Relaxed crystal structures

CrFeCoSi (F-43m), relaxed in r2SCAN:
{"group": "F-43m", "cell": {"a": 5.568}, "sites": [["Si", "4a", 0, 0, 0], ["Cr", "4b", 0.5, 0.5, 0.5], ["Fe", "4c", 0.25, 0.25, 0.25], ["Co", "4d", 0.75, 0.75, 0.75]]}

Cr2FeCoAs2 (I-42d), relaxed in r2SCAN:
{"group": "I-42d", "cell": {"a": 5.59, "c": 11.152}, "sites": [["Fe", "4a", 0, 0, 0], ["Co", "4b", 0, 0, 0.5], ["As", "8d", 0.2612, 0.25, 0.125], ["Cr", "8d", 0.7569, 0.25, 0.125]]}
